Relaxed surfaces of Fe3Ga4 (C2/m)

Miller indices refer to the conventional cell with roughly a = 10.1 Å, b = 7.7 Å, c = 7.9 Å, beta = 106.7°. A slab's termination, or an adsorbate's site, needn't be the most stable one. Unless it was free, the lattice is the bulk crystal's, which may come from another functional.

A (001) slab (18 Fe and 24 Ga atoms), relaxed in r2SCAN:
42
Lattice="6.3173 0 0 -1.7177 6.0793 0 0 0 28.4219" pbc="T T F"
Ga 3.722 0.353 7.108
Ga 5.272 2.402 7.108
Fe 0.538 4.372 7.74
Ga -1.564 5.963 7.87
Fe 2.932 2.562 8.216
Ga 0.716 2.231 9.233
Ga 2.647 4.783 9.233
Fe 2.257 0.221 9.292
Fe 5.001 3.848 9.292
Ga 4.371 1.473 9.825
Fe -1.697 6.064 10.546
Ga 0.337 4.525 11.002
Ga 1.987 1.358 11.559
Fe -0.419 2.25 11.605
Ga 3.833 3.798 11.559
Fe 2.32 5.871 11.605
Fe 1.703 3.491 12.765
Ga 6.039 0.211 13.081
Fe 3.898 1.831 13.155
Ga -0.528 3.413 13.85
Ga 1.171 5.66 13.85
Ga 1.672 1.748 14.572
Ga 3.372 3.995 14.572
Ga 4.84 1.118 15.341
Fe -1.054 5.577 15.266
Fe 1.141 3.917 15.656
Fe 0.524 1.537 16.817
Fe 3.263 5.158 16.817
Ga -0.989 3.61 16.863
Ga 0.857 6.05 16.863
Ga 2.506 2.883 17.42
Fe 4.541 1.344 17.876
Ga -1.528 5.936 18.597
Fe 2.305 1.108 19.129
Fe 4.16 3.56 19.129
Ga 0.196 2.625 19.189
Ga 2.127 5.177 19.189
Fe -0.088 4.846 20.206
Ga 4.407 1.445 20.552
Fe 2.305 3.036 20.681
Ga 0.84 0.976 21.314
Ga 3.889 5.006 21.314

A (110) slab (36 Fe and 48 Ga atoms, net moment 1.5 μB), relaxed in r2SCAN:
84
Lattice="6.3173 0 0 -2.8051 15.2131 0 0 0 26.2143" pbc="T T F"
Ga 2.43 11.475 7.2
Fe 0.856 13.338 7.526
Ga 0.546 4.243 7.646
Ga 2.907 14.617 7.605
Ga 1.187 6.719 7.652
Ga -1.438 12.422 7.688
Ga -0.731 15.159 8.109
Fe 0.406 1.722 8.179
Fe 2.049 9.119 8.165
Ga 3.758 7.343 8.452
Ga 4.439 4.43 8.829
Ga -0.359 8.776 8.768
Fe 4.05 10.404 8.849
Fe 0.445 11.157 8.788
Ga 4.336 1.408 8.913
Fe 2.383 2.931 8.875
Fe -0.565 6.416 9.711
Ga 2.943 12.589 9.713
Fe 1.12 14.234 9.78
Ga 1.514 4.998 9.962
Fe 6.265 0.054 10.11
Fe 1.709 7.567 10.167
Fe 2.252 1.062 10.44
Ga 0.159 2.612 10.438
Ga 1.91 10.115 10.475
Fe 3.968 8.705 10.591
Ga -0.976 10.806 10.948
Ga -0.982 13.75 10.961
Ga 3.538 3.187 11.136
Ga 3.691 6.207 11.193
Fe -0.685 4.654 11.451
Fe 1.014 12.288 11.461
Ga -0.28 7.931 11.678
Ga 4.226 0.348 11.808
Fe 3.044 13.696 12.064
Fe 1.31 6.094 12.169
Ga 0.756 0.687 12.508
Ga 2.509 8.295 12.572
Ga 3.011 11.268 12.734
Ga 1.222 3.669 12.823
Fe -1.651 9.449 13.026
Fe -1.057 12.309 13.007
Fe 2.852 1.842 13.207
Fe 3.446 4.702 13.189
Ga 0.573 10.482 13.391
Ga 5.101 2.883 13.481
Ga -0.715 5.857 13.642
Ga 1.039 13.464 13.706
Fe 0.484 8.057 14.046
Fe 5.068 0.455 14.15
Ga -2.432 13.803 14.407
Ga 2.074 6.22 14.537
Fe 0.78 1.863 14.754
Fe 2.48 9.497 14.763
Ga 4.421 7.944 15.021
Ga -1.743 10.964 15.078
Ga 2.777 0.401 15.253
Ga 2.77 3.346 15.266
Fe 4.144 5.446 15.623
Ga -0.115 4.036 15.739
Ga 1.636 11.539 15.777
Fe -0.457 13.089 15.775
Fe 0.085 6.584 16.048
Fe 1.847 14.097 16.105
Ga 0.281 9.153 16.252
Fe -2.13 15.13 16.435
Ga 5.169 1.562 16.501
Fe 2.36 7.735 16.504
Fe -0.588 11.22 17.339
Ga 3.776 12.743 17.302
Fe 1.35 2.995 17.426
Fe 4.062 3.747 17.366
Ga 2.154 5.375 17.446
Ga 3.673 9.721 17.386
Ga 4.354 6.808 17.762
Fe -0.254 5.032 18.05
Fe 1.388 12.43 18.036
Ga -0.28 14.206 18.105
Ga 3.233 1.729 18.527
Ga 0.608 7.432 18.562
Ga 1.249 9.909 18.569
Ga 2.4 14.748 18.609
Fe 0.939 0.813 18.688
Ga 5.682 2.676 19.015

A (11-1) slab (36 Fe and 48 Ga atoms), relaxed in r2SCAN:
84
Lattice="6.3173 0 0 0.0769 17.7384 0 0 0 24.4074" pbc="T T F"
Fe 6.337 8.921 7.22
Ga 4.912 4.836 7.771
Fe 4.31 7.754 7.812
Ga 4.304 10.264 7.793
Ga 4.106 1.299 7.945
Ga 4.864 13.838 7.944
Fe 4.225 16.585 7.895
Fe 2.927 3.438 8.104
Fe 2.92 12.282 8.134
Ga 0.189 6.709 8.154
Ga 0.693 11.147 8.178
Ga 2.512 14.85 8.228
Ga 2.651 5.96 8.312
Ga 0.837 2.148 8.419
Ga 0.074 15.723 8.509
Ga 2.103 8.742 8.641
Ga 2.015 17.502 8.608
Fe 0.772 4.507 9.203
Fe 0.767 13.367 9.277
Fe 5.839 0.238 9.412
Fe 5.933 9.113 9.541
Fe 5.028 3.027 9.554
Fe 5.013 11.935 9.642
Fe 3.844 7.622 10.147
Fe 3.873 16.46 10.195
Ga 2.69 3.573 10.524
Ga 4.918 5.383 10.55
Ga 2.695 12.422 10.565
Ga 4.901 14.231 10.701
Ga 3.865 1.137 10.835
Ga 1.736 6.285 10.792
Ga 3.886 10.01 10.848
Ga 1.837 15.124 10.827
Ga 0.393 10.833 11.122
Ga 0.269 1.884 11.166
Fe 1.77 8.744 11.186
Fe 1.833 17.621 11.171
Ga 5.887 16.647 11.618
Fe 0.558 4.283 11.717
Ga 5.827 7.751 11.662
Fe 0.608 13.169 11.801
Fe 4.605 3.265 12.176
Fe 4.632 12.118 12.232
Fe 2.311 2.214 12.607
Ga 3.411 7.632 12.746
Fe 2.362 11.1 12.691
Ga 3.427 16.475 12.789
Fe 1.15 6.639 13.222
Ga 2.651 13.499 13.242
Fe 1.164 15.501 13.237
Ga 2.527 4.55 13.286
Ga 1.082 0.259 13.581
Ga 5.351 5.373 13.559
Ga 1.184 9.098 13.616
Ga 5.372 14.246 13.573
Ga 4.336 1.152 13.706
Ga 0.225 2.961 13.843
Ga 4.319 10 13.858
Ga 0.23 11.809 13.884
Fe 5.442 16.661 14.213
Fe 5.393 7.761 14.261
Fe 4.224 3.448 14.766
Fe 3.304 6.27 14.866
Fe 4.209 12.356 14.853
Fe 3.398 15.145 14.996
Fe 2.153 2.016 15.131
Fe 2.148 10.876 15.205
Ga 0.817 6.641 15.766
Ga 0.981 15.619 15.8
Ga 2.923 17.398 15.899
Ga 2.082 13.235 15.988
Ga 0.268 9.423 16.095
Ga 0.408 0.533 16.18
Ga 2.227 4.236 16.229
Fe 6.317 3.101 16.274
Ga 2.73 8.675 16.255
Fe 6.31 11.946 16.304
Ga 4.373 1.544 16.464
Ga 5.131 14.084 16.463
Fe 5.09 16.536 16.513
Ga 4.933 5.119 16.615
Fe 4.926 7.629 16.596
Ga 4.325 10.548 16.637
Fe 2.9 6.462 17.188
